Relaxed crystal structures

ScPt3 (Pm-3m), relaxed in revTPSS:
{"group": "Pm-3m", "cell": {"a": 3.955}, "sites": [["Sc", "1a", 0, 0, 0], ["Pt", "3c", 0, 0.5, 0.5]]}

HoPt3 (Pm-3m), relaxed in r2SCAN:
{"group": "Pm-3m", "cell": {"a": 4.076}, "sites": [["Ho", "1a", 0, 0, 0], ["Pt", "3c", 0, 0.5, 0.5]]}

LiPt3 (Pm-3m), relaxed in r2SCAN:
{"group": "Pm-3m", "cell": {"a": 3.85}, "sites": [["Li", "1a", 0, 0, 0], ["Pt", "3c", 0, 0.5, 0.5]]}

TiIrPt2 (P4/mmm), relaxed in r2SCAN:
{"group": "P4/mmm", "cell": {"a": 3.86, "c": 3.954}, "sites": [["Ti", "1a", 0, 0, 0], ["Ir", "1c", 0.5, 0.5, 0], ["Pt", "2e", 0, 0.5, 0.5]]}
